Relaxed structures from a DFT study of SiH3(NEt2) adsorbed on bare Co(0001)

They can include metastable forms and reference structures, such as a clean host or a free molecule. Learned potentials proposed many of the starting structures, and made any amorphous part.

A slab (C4Co64H13NSi, net moment 115.1 μB), relaxed in r2SCAN+rVV10 with the first 32 atoms held:
83
Lattice="9.8533 0 0 -4.9267 8.5332 0 0 0 27" pbc="T T F"
Co 0 1.422 5
Co 2.463 1.422 5
Co 4.927 1.422 5
Co 7.39 1.422 5
Co -1.232 3.555 5
Co 1.232 3.555 5
Co 3.695 3.555 5
Co 6.158 3.555 5
Co -2.463 5.689 5
Co 0 5.689 5
Co 2.463 5.689 5
Co 4.927 5.689 5
Co -3.695 7.822 5
Co -1.232 7.822 5
Co 1.232 7.822 5
Co 3.695 7.822 5
Co 1.232 0.711 7.001
Co 3.695 0.711 7.001
Co 6.158 0.711 7.001
Co 8.622 0.711 7.001
Co 0 2.844 7.001
Co 2.463 2.844 7.001
Co 4.927 2.844 7.001
Co 7.39 2.844 7.001
Co -1.232 4.978 7.001
Co 1.232 4.978 7.001
Co 3.695 4.978 7.001
Co 6.158 4.978 7.001
Co -2.463 7.111 7.001
Co 0 7.111 7.001
Co 2.463 7.111 7.001
Co 4.927 7.111 7.001
Co 1.188 3.581 9.047
Co 3.659 3.581 9.049
Co -0.042 5.714 9.049
Co -0.029 1.425 9.114
Co 2.406 1.436 9.079
Co 7.356 1.443 9.06
Co 4.887 1.451 9.051
Co -1.273 3.574 9.051
Co 6.12 3.58 9.066
Co -2.511 5.717 9.054
Co 2.426 5.715 9.053
Co 4.888 5.722 9.062
Co -1.275 7.845 9.055
Co 1.192 7.849 9.056
Co 3.663 7.849 9.085
Co -3.744 7.865 9.111
Co 3.675 0.733 10.967
Co 6.105 0.728 10.981
Co -0.027 2.894 10.97
Co 2.441 2.881 10.957
Co 4.89 2.865 10.986
Co 7.355 2.872 10.987
Co -1.263 4.997 10.965
Co 1.2 5.01 10.969
Co 3.653 4.99 10.982
Co 6.132 4.992 10.983
Co -2.469 7.12 10.981
Co -0.025 7.128 10.974
Co 2.407 7.116 10.991
Co 8.53 0.749 11.066
Co 4.895 7.086 11.066
Co 1.24 0.753 11.159
H 8.293 1.133 12.575
H 5.183 6.726 12.559
Si 4.485 8.32 12.895
H 0.108 2.687 13.074
H -2.304 6.902 13.192
N 0.991 0.781 13.358
H 3.023 0.769 13.839
C 0.69 2.153 13.841
H 1.642 2.69 13.919
H 3.778 7.853 14.124
C 2.115 0.256 14.181
C -2.585 7.295 14.18
H -3.456 6.736 14.528
H -1.747 7.074 14.844
H 8.757 1.798 15.014
C -0.101 2.228 15.139
H 1.947 0.565 15.218
H -0.222 3.274 15.426
H 0.393 1.71 15.962

A slab (C4Co64H13NSi, net moment 114.9 μB), relaxed in r2SCAN+rVV10 with the first 32 atoms held:
83
Lattice="9.8533 0 0 -4.9267 8.5332 0 0 0 27" pbc="T T F"
Co 0 1.422 5
Co 2.463 1.422 5
Co 4.927 1.422 5
Co 7.39 1.422 5
Co -1.232 3.555 5
Co 1.232 3.555 5
Co 3.695 3.555 5
Co 6.158 3.555 5
Co -2.463 5.689 5
Co 0 5.689 5
Co 2.463 5.689 5
Co 4.927 5.689 5
Co -3.695 7.822 5
Co -1.232 7.822 5
Co 1.232 7.822 5
Co 3.695 7.822 5
Co 1.232 0.711 7.001
Co 3.695 0.711 7.001
Co 6.158 0.711 7.001
Co 8.622 0.711 7.001
Co 0 2.844 7.001
Co 2.463 2.844 7.001
Co 4.927 2.844 7.001
Co 7.39 2.844 7.001
Co -1.232 4.978 7.001
Co 1.232 4.978 7.001
Co 3.695 4.978 7.001
Co 6.158 4.978 7.001
Co -2.463 7.111 7.001
Co 0 7.111 7.001
Co 2.463 7.111 7.001
Co 4.927 7.111 7.001
Co 7.354 1.452 9.049
Co 1.19 3.578 9.05
Co -0.022 1.448 9.076
Co 2.429 1.439 9.127
Co 4.883 1.445 9.057
Co -1.265 3.578 9.068
Co 3.659 3.57 9.054
Co 6.119 3.578 9.063
Co -2.502 5.71 9.057
Co -0.04 5.715 9.062
Co 2.423 5.708 9.059
Co 4.887 5.713 9.054
Co -1.269 7.848 9.064
Co 1.191 7.849 9.06
Co 3.656 7.848 9.054
Co -3.734 7.855 9.068
Co 6.157 0.734 10.974
Co 8.58 0.735 10.972
Co -0.038 2.884 11.012
Co 4.879 2.87 10.982
Co 7.358 2.866 10.98
Co -1.274 5.003 10.984
Co 1.199 5.019 11.005
Co 3.667 4.998 10.978
Co 6.118 4.991 10.983
Co -2.497 7.118 10.964
Co -0.011 7.118 10.985
Co 2.434 7.125 10.975
Co 4.876 7.116 10.981
Co 1.14 0.68 11.1
Co 3.751 0.692 11.079
Co 2.42 2.909 11.052
H 1.255 3.638 12.048
H 3.804 0.238 12.606
H 1.128 0.454 12.713
Si 2.513 1.385 12.748
H -0.137 2.086 13.934
H 4.341 3.962 13.872
H 4.735 1.51 14.281
N 2.673 1.811 14.388
C 0.229 1.865 14.94
C 4.027 2.079 14.891
C 4.422 3.55 14.882
H 1.593 3.519 15.004
H 0.215 0.782 15.075
C 1.613 2.436 15.183
H 5.459 3.659 15.207
H 3.796 4.146 15.546
H -0.473 2.312 15.646
H 4.089 1.676 15.91
H 1.886 2.296 16.236

A slab (C4Co64H13NSi, net moment 114.8 μB), relaxed in r2SCAN+rVV10 with the first 32 atoms held:
83
Lattice="9.8533 0 0 -4.9267 8.5332 0 0 0 27" pbc="T T F"
Co 0 1.422 5
Co 2.463 1.422 5
Co 4.927 1.422 5
Co 7.39 1.422 5
Co -1.232 3.555 5
Co 1.232 3.555 5
Co 3.695 3.555 5
Co 6.158 3.555 5
Co -2.463 5.689 5
Co 0 5.689 5
Co 2.463 5.689 5
Co 4.927 5.689 5
Co -3.695 7.822 5
Co -1.232 7.822 5
Co 1.232 7.822 5
Co 3.695 7.822 5
Co 1.232 0.711 7.001
Co 3.695 0.711 7.001
Co 6.158 0.711 7.001
Co 8.622 0.711 7.001
Co 0 2.844 7.001
Co 2.463 2.844 7.001
Co 4.927 2.844 7.001
Co 7.39 2.844 7.001
Co -1.232 4.978 7.001
Co 1.232 4.978 7.001
Co 3.695 4.978 7.001
Co 6.158 4.978 7.001
Co -2.463 7.111 7.001
Co 0 7.111 7.001
Co 2.463 7.111 7.001
Co 4.927 7.111 7.001
Co 4.889 1.446 9.049
Co 7.355 1.447 9.05
Co 3.664 3.569 9.048
Co -0.023 1.443 9.078
Co 2.423 1.439 9.13
Co -1.265 3.578 9.066
Co 1.197 3.573 9.051
Co 6.12 3.575 9.069
Co -2.498 5.711 9.066
Co -0.034 5.71 9.062
Co 2.427 5.706 9.058
Co 4.893 5.708 9.051
Co -1.269 7.842 9.054
Co 1.191 7.844 9.06
Co 3.66 7.845 9.053
Co -3.724 7.853 9.081
Co 6.14 0.733 10.974
Co 8.572 0.728 10.974
Co 4.878 2.848 10.996
Co -0.037 2.883 11.005
Co 7.353 2.861 10.981
Co -1.269 4.993 10.984
Co 1.202 5.021 10.997
Co 3.675 4.998 10.976
Co 6.123 4.991 10.984
Co -2.479 7.115 11.01
Co -0.004 7.114 11.004
Co 2.434 7.126 10.967
Co 4.886 7.11 10.975
Co 1.119 0.683 11.111
Co 3.716 0.704 11.061
Co 2.438 2.919 11.062
H 1.283 3.632 12.037
H -1.169 7.869 12.039
Si 2.458 1.457 12.739
H 1.009 0.634 12.752
H 4.653 2.312 14.102
N 2.71 1.601 14.401
H 3.23 4.313 14.417
C 3.892 2.318 14.89
H -2.684 7.458 14.904
H 0.829 0.962 15.055
C 3.581 3.753 15.287
C 1.859 0.986 15.419
H 4.313 1.759 15.733
H 4.475 4.245 15.674
C -2.613 8.11 15.777
H 2.807 3.797 16.056
H -1.576 8.105 16.117
H 1.863 1.629 16.305
H -3.236 7.693 16.571

The free adsorbate (C4H13NSi), relaxed in r2SCAN+rVV10:
19
C4H13NSi
Si -1.273 -0.924 -1.001
H -1.998 -1.642 0.092
H -0.799 -1.969 -1.941
H -2.236 -0.034 -1.694
C 1.548 -1.817 -0.042
C 1.089 -0.431 0.377
N 0.011 0.087 -0.458
C -0.217 1.52 -0.298
C -0.818 1.928 1.044
H 2.389 -2.133 0.577
H 1.862 -1.825 -1.086
H 0.758 -2.56 0.08
H 0.803 -0.457 1.44
H 1.933 0.266 0.301
H -0.874 1.853 -1.105
H 0.742 2.033 -0.442
H -0.169 1.649 1.875
H -0.965 3.009 1.086
H -1.787 1.447 1.196

A slab (C4Co64H13NSi, net moment 102.6 μB), relaxed in rev-vdW-DF2 with the first 32 atoms held:
83
Lattice="9.8918 0 0 -4.9459 8.5665 0 0 0 27.1053" pbc="T T F"
Co 0 1.428 5.019
Co 2.473 1.428 5.019
Co 4.946 1.428 5.019
Co 7.419 1.428 5.019
Co -1.237 3.569 5.019
Co 1.237 3.569 5.019
Co 3.709 3.569 5.019
Co 6.182 3.569 5.019
Co -2.473 5.711 5.019
Co 0 5.711 5.019
Co 2.473 5.711 5.019
Co 4.946 5.711 5.019
Co -3.709 7.853 5.019
Co -1.237 7.853 5.019
Co 1.237 7.853 5.019
Co 3.709 7.853 5.019
Co 1.237 0.714 7.028
Co 3.709 0.714 7.028
Co 6.182 0.714 7.028
Co 8.656 0.714 7.028
Co 0 2.855 7.028
Co 2.473 2.855 7.028
Co 4.946 2.855 7.028
Co 7.419 2.855 7.028
Co -1.237 4.997 7.028
Co 1.237 4.997 7.028
Co 3.709 4.997 7.028
Co 6.182 4.997 7.028
Co -2.473 7.139 7.028
Co 0 7.139 7.028
Co 2.473 7.139 7.028
Co 4.946 7.139 7.028
Co 4.951 5.71 9.048
Co 0.015 1.409 9.104
Co 2.46 1.416 9.08
Co 4.95 1.43 9.061
Co 7.426 1.426 9.054
Co -1.234 3.565 9.056
Co 1.24 3.568 9.053
Co 3.715 3.569 9.062
Co 6.189 3.567 9.07
Co -2.473 5.709 9.058
Co 0.005 5.71 9.055
Co 2.482 5.711 9.063
Co -1.234 7.849 9.062
Co -3.713 7.869 9.097
Co 1.242 7.851 9.063
Co 3.723 7.859 9.081
Co 3.728 0.716 10.996
Co 6.162 0.713 11.004
Co 4.947 2.849 11.009
Co 0.003 2.891 10.979
Co 2.49 2.876 10.98
Co 7.41 2.872 11
Co -1.236 5.002 10.988
Co 1.246 5.009 10.99
Co 3.708 4.99 11.028
Co 6.19 4.988 11.017
Co -2.456 7.134 11
Co 0.008 7.135 11.001
Co 2.455 7.129 11.01
Co 8.594 0.74 11.064
Co 4.941 7.108 11.073
Co 1.285 0.734 11.167
H 4.969 5.763 12.047
H 8.385 1.04 12.628
Si 4.595 8.37 12.883
H 0.129 2.752 13.039
H -2.222 7.041 13.161
N 1.053 0.863 13.352
C 0.729 2.237 13.821
H 3.081 0.847 13.909
H 1.676 2.801 13.895
H 4.022 7.774 14.139
C 2.152 0.322 14.201
C -2.578 7.389 14.152
H -3.483 6.817 14.405
H -1.788 7.118 14.87
H -1.054 1.838 15.008
C -0.071 2.318 15.119
H 1.942 0.599 15.249
H -0.239 3.376 15.37
H 0.447 1.851 15.969

A slab (C4Co64H13NSi, net moment 104.8 μB), relaxed in vdW-DF2 with the first 32 atoms held:
83
Lattice="10.2031 0 0 -5.1016 8.8362 0 0 0 27.9585" pbc="T T F"
Co 0 1.472 5.178
Co 2.55 1.472 5.178
Co 5.102 1.472 5.178
Co 7.652 1.472 5.178
Co -1.276 3.681 5.178
Co 1.276 3.681 5.178
Co 3.826 3.681 5.178
Co 6.377 3.681 5.178
Co -2.55 5.891 5.178
Co 0 5.891 5.178
Co 2.55 5.891 5.178
Co 5.102 5.891 5.178
Co -3.826 8.1 5.178
Co -1.276 8.1 5.178
Co 1.276 8.1 5.178
Co 3.826 8.1 5.178
Co 1.276 0.736 7.249
Co 3.826 0.736 7.249
Co 6.377 0.736 7.249
Co 8.928 0.736 7.249
Co 0 2.945 7.249
Co 2.55 2.945 7.249
Co 5.102 2.945 7.249
Co 7.652 2.945 7.249
Co -1.276 5.155 7.249
Co 1.276 5.155 7.249
Co 3.826 5.155 7.249
Co 6.377 5.155 7.249
Co -2.55 7.363 7.249
Co 0 7.363 7.249
Co 2.55 7.363 7.249
Co 5.102 7.363 7.249
Co 5.114 1.472 9.348
Co -1.269 3.672 9.339
Co 1.286 3.674 9.339
Co 3.842 3.678 9.345
Co -2.543 5.883 9.338
Co 0.01 5.885 9.344
Co 2.563 5.885 9.343
Co -1.266 8.096 9.344
Co 1.287 8.097 9.345
Co 0.015 1.442 9.402
Co 2.542 1.455 9.368
Co 7.676 1.457 9.355
Co 6.388 3.675 9.354
Co 5.11 5.904 9.354
Co -3.831 8.109 9.399
Co 3.848 8.101 9.383
Co 3.855 0.733 11.34
Co 6.361 0.731 11.344
Co 0.01 2.98 11.313
Co 2.573 2.96 11.329
Co 7.65 2.954 11.342
Co -1.265 5.15 11.334
Co 3.823 5.137 11.341
Co 6.391 5.137 11.335
Co 1.285 5.157 11.34
Co -2.505 7.343 11.322
Co 2.524 7.338 11.337
Co 0.015 7.356 11.344
Co 5.108 2.941 11.354
Co 1.342 0.756 11.493
Co 8.88 0.756 11.466
Co 5.112 7.315 11.461
H 8.728 1.073 13.027
H 5.336 7.079 13.034
Si 4.65 8.58 13.376
H 0.186 2.651 13.626
H -2.48 7.102 13.77
N 0.981 0.701 13.938
C 0.703 2.104 14.419
H 3.005 0.646 14.523
H 3.847 8.09 14.531
H 1.669 2.6 14.553
C 2.082 0.128 14.804
C -2.784 7.452 14.76
H -3.663 6.881 15.068
H -1.969 7.215 15.448
H 9.054 1.815 15.548
C -0.144 2.213 15.703
H 1.87 0.397 15.845
H -0.24 3.267 15.979
H 0.306 1.687 16.547

The free adsorbate (C4H13NSi), relaxed in rev-vdW-DF2:
19
C4H13NSi
Si -1.161 -0.523 1.848
H -2.583 -0.768 1.424
H -1.189 0.595 2.836
H -0.661 -1.784 2.467
C 1.291 1.836 -0.262
C -0.096 1.272 0.044
N -0.069 -0.089 0.582
C 0.494 -1.124 -0.285
C -0.285 -1.374 -1.58
H 1.209 2.886 -0.576
H 1.787 1.288 -1.076
H 1.935 1.786 0.627
H -0.582 1.916 0.795
H -0.726 1.337 -0.866
H 0.542 -2.057 0.298
H 1.54 -0.868 -0.531
H -0.3 -0.483 -2.224
H 0.181 -2.188 -2.155
H -1.326 -1.657 -1.366

The free adsorbate (C4H13NSi), relaxed in vdW-DF2:
19
C4H13NSi
Si -1.091 -0.484 1.811
H -2.534 -0.679 1.483
H -1.022 0.619 2.797
H -0.594 -1.753 2.39
C 1.351 1.949 -0.015
C -0.046 1.3 -0.074
N -0.072 -0.08 0.465
C 0.476 -1.129 -0.423
C -0.461 -1.55 -1.577
H 1.315 2.963 -0.422
H 2.081 1.383 -0.596
H 1.703 2 1.017
H -0.743 1.911 0.506
H -0.416 1.316 -1.108
H 0.707 -2.005 0.189
H 1.43 -0.784 -0.837
H -0.707 -0.703 -2.221
H 0.018 -2.313 -2.197
H -1.395 -1.962 -1.188

A slab (C4Co64H13NSi, net moment 102.3 μB), relaxed in rev-vdW-DF2 with the first 32 atoms held:
83
Lattice="9.8918 0 0 -4.9459 8.5665 0 0 0 27.1053" pbc="T T F"
Co 0 1.428 5.019
Co 2.473 1.428 5.019
Co 4.946 1.428 5.019
Co 7.419 1.428 5.019
Co -1.237 3.569 5.019
Co 1.237 3.569 5.019
Co 3.709 3.569 5.019
Co 6.182 3.569 5.019
Co -2.473 5.711 5.019
Co 0 5.711 5.019
Co 2.473 5.711 5.019
Co 4.946 5.711 5.019
Co -3.709 7.853 5.019
Co -1.237 7.853 5.019
Co 1.237 7.853 5.019
Co 3.709 7.853 5.019
Co 1.237 0.714 7.028
Co 3.709 0.714 7.028
Co 6.182 0.714 7.028
Co 8.656 0.714 7.028
Co 0 2.855 7.028
Co 2.473 2.855 7.028
Co 4.946 2.855 7.028
Co 7.419 2.855 7.028
Co -1.237 4.997 7.028
Co 1.237 4.997 7.028
Co 3.709 4.997 7.028
Co 6.182 4.997 7.028
Co -2.473 7.139 7.028
Co 0 7.139 7.028
Co 2.473 7.139 7.028
Co 4.946 7.139 7.028
Co 0.009 1.431 9.072
Co 2.475 1.425 9.094
Co 4.949 1.434 9.055
Co 7.424 1.425 9.068
Co -1.235 3.566 9.071
Co 1.238 3.565 9.059
Co 3.72 3.56 9.056
Co 6.186 3.567 9.074
Co -2.471 5.708 9.071
Co 0.005 5.709 9.059
Co 2.479 5.707 9.058
Co 4.949 5.71 9.065
Co -1.234 7.849 9.058
Co -3.699 7.853 9.069
Co 1.243 7.852 9.058
Co 3.718 7.853 9.062
Co 6.189 0.713 11.005
Co 8.636 0.716 11.007
Co 4.939 2.847 11.019
Co -0.015 2.877 11.027
Co 7.413 2.851 11.012
Co -1.244 4.991 11.008
Co 1.235 5.025 11.012
Co 3.715 4.996 11.002
Co 6.178 4.992 11.011
Co -2.459 7.11 11.027
Co 0.025 7.118 11.01
Co 2.476 7.136 10.992
Co 4.941 7.117 11.005
Co 1.15 0.66 11.077
Co 3.769 0.684 11.062
Co 2.477 2.915 11.069
H 1.316 3.641 12.035
H -1.128 7.894 12.034
H 0.946 0.524 12.643
Si 2.462 1.41 12.701
H 4.574 2.172 14.236
N 2.598 1.482 14.393
H 3.163 4.196 14.585
H -2.908 7.355 14.792
H 0.648 0.865 14.872
C 3.765 2.152 14.986
C 1.652 0.858 15.325
C 3.459 3.576 15.444
C -2.9 7.994 15.687
H 4.136 1.538 15.826
H 4.348 4.029 15.908
H -1.89 7.956 16.122
H 1.589 1.485 16.231
H 2.642 3.597 16.181
H -3.604 7.572 16.42

A slab (C4Co64H13NSi, net moment 104.8 μB), relaxed in vdW-DF2 with the first 32 atoms held:
83
Lattice="10.2031 0 0 -5.1016 8.8362 0 0 0 27.9585" pbc="T T F"
Co 0 1.472 5.178
Co 2.55 1.472 5.178
Co 5.102 1.472 5.178
Co 7.652 1.472 5.178
Co -1.276 3.681 5.178
Co 1.276 3.681 5.178
Co 3.826 3.681 5.178
Co 6.377 3.681 5.178
Co -2.55 5.891 5.178
Co 0 5.891 5.178
Co 2.55 5.891 5.178
Co 5.102 5.891 5.178
Co -3.826 8.1 5.178
Co -1.276 8.1 5.178
Co 1.276 8.1 5.178
Co 3.826 8.1 5.178
Co 1.276 0.736 7.249
Co 3.826 0.736 7.249
Co 6.377 0.736 7.249
Co 8.928 0.736 7.249
Co 0 2.945 7.249
Co 2.55 2.945 7.249
Co 5.102 2.945 7.249
Co 7.652 2.945 7.249
Co -1.276 5.155 7.249
Co 1.276 5.155 7.249
Co 3.826 5.155 7.249
Co 6.377 5.155 7.249
Co -2.55 7.363 7.249
Co 0 7.363 7.249
Co 2.55 7.363 7.249
Co 5.102 7.363 7.249
Co 5.103 1.475 9.343
Co 7.659 1.47 9.347
Co 1.283 3.674 9.346
Co 3.834 3.667 9.344
Co 0.008 5.887 9.349
Co 2.557 5.884 9.348
Co 5.109 5.887 9.345
Co -1.271 8.099 9.346
Co 1.282 8.097 9.349
Co 3.836 8.098 9.348
Co 0.019 1.471 9.374
Co 2.556 1.469 9.417
Co -1.273 3.676 9.355
Co 6.382 3.678 9.361
Co -2.548 5.888 9.354
Co -3.813 8.109 9.372
Co 6.393 0.737 11.343
Co 8.906 0.736 11.344
Co -1.287 5.144 11.345
Co 3.841 5.154 11.342
Co 5.095 7.337 11.341
Co 2.556 7.358 11.337
Co 3.896 0.706 11.447
Co 5.098 2.935 11.352
Co 7.647 2.939 11.353
Co -0.024 2.974 11.366
Co 6.373 5.148 11.352
Co 1.276 5.188 11.363
Co -2.534 7.322 11.366
Co 0.035 7.34 11.361
Co 1.186 0.679 11.471
Co 2.56 3.009 11.451
H 1.325 3.765 12.367
H -1.171 8.101 12.364
H 1.167 0.656 13.148
Si 2.59 1.488 13.133
H 4.793 2.333 14.595
N 2.823 1.618 14.829
H 3.382 4.362 14.961
H 0.908 0.979 15.438
C 4.02 2.322 15.368
H -2.786 7.747 15.364
C 1.924 1.001 15.839
C 3.717 3.765 15.812
H 4.421 1.739 16.203
H 4.618 4.228 16.225
C -2.744 8.411 16.231
H 2.939 3.793 16.578
H -1.723 8.401 16.618
H 1.9 1.647 16.722
H -3.406 8.011 17.004
